Relaxed structures: ZnN6

The amount of P in ZnN6 was varied, by putting it in place of one Zn atom in cells of 56 and 28 atoms. In each cell the atoms and the lattice relaxed.

ZnN6 (C2), relaxed in r2SCAN:
{"group": "C2", "cell": {"a": 10.974, "b": 5.633, "c": 7.184, "beta": 117.37}, "sites": [["N", "2a", 0, 0.4325, 0], ["N", "2a", 0, 0.6337, 0], ["N", "2a", 0, 0.8507, 0], ["N", "2b", 0, 0.1735, 0.5], ["N", "4c", 0.0848, 0.1828, 0.6738], ["N", "4c", 0.1553, 0.6655, 0.4964], ["N", "4c", 0.1874, 0.6799, 0.6705], ["N", "4c", 0.219, 0.7, 0.856], ["Zn", "4c", 0.1411, 0.9929, 0.931]]}

ZnN6 (C2), relaxed in r2SCAN+D3(BJ):
{"group": "C2", "cell": {"a": 10.889, "b": 5.566, "c": 7.061, "beta": 116.73}, "sites": [["N", "2a", 0, 0.4231, 0], ["N", "2a", 0, 0.6267, 0], ["N", "2a", 0, 0.8458, 0], ["N", "2b", 0, 0.1791, 0.5], ["N", "4c", 0.087, 0.1883, 0.6737], ["N", "4c", 0.156, 0.666, 0.487], ["N", "4c", 0.1879, 0.6804, 0.6635], ["N", "4c", 0.2191, 0.7003, 0.8512], ["Zn", "4c", 0.1417, 0.9939, 0.9321]]}

P substituting for Zn in ZnN6 (C2), 12.5% P, spin-polarized, relaxed in r2SCAN:
56
Lattice="-3.2467 5.7143 6.5926 -3.2751 -5.4983 6.3936 11.4039 0.0236 -0.4555" pbc="T T T"
Zn 9.872 0.202 0.106
N 8.328 -1.694 1.653
N 3.75 -1.627 1.902
N 2.438 1.086 1.962
N 9.709 0.792 2.169
N 8.066 -1.851 2.747
N 0.462 -1.924 2.812
N 5.743 0.969 2.928
N 4.029 -1.677 3.031
N 2.185 1.07 3.069
N -1.271 0.912 3.677
N 0.212 -1.926 3.933
N 5.573 1.081 4.047
N 4.273 -1.635 4.17
N -0.818 1.19 4.757
N -0.119 -1.87 5.086
N 5.31 -4.372 5.233
N 5.378 1.22 5.24
N -0.212 4.228 5.494
Zn 4.131 -2.816 5.73
Zn 4.515 2.978 5.789
N 7.483 -1.266 5.873
N 8.077 2.542 6.044
N 8.152 3.672 6.044
N 7.666 -2.402 6.117
N 2.381 -3.653 6.224
P -1.082 0.305 6.209
N 2.4 -4.857 6.264
N 7.91 -3.522 6.329
N 2.393 -0.024 6.279
N 2.515 1.102 6.304
N 2.661 2.316 6.326
Zn 6.037 -0.135 6.549
N -3.196 4.866 6.501
N 2.465 5.217 6.5
Zn 0.577 -2.776 6.621
Zn 1.103 3.445 6.74
N 5.375 4.22 7.076
N -0.536 -4.372 7.175
N 4.838 -1.681 7.16
N -0.344 1.558 7.21
N 5.878 1.076 8.096
N 0.497 -1.648 8.234
N 4.572 -1.763 8.342
N -0.509 1.399 8.42
N 6.289 1.109 9.19
N 0.844 -1.654 9.351
N 4.358 -1.812 9.458
N 2.565 1.221 9.527
N -0.629 1.303 9.541
N -3.414 -1.617 9.561
N 1.178 -1.539 10.46
N 2.334 1.281 10.638
N -3.43 -1.46 10.688
N -4.707 1.223 10.726
Zn -4.772 0.261 12.448
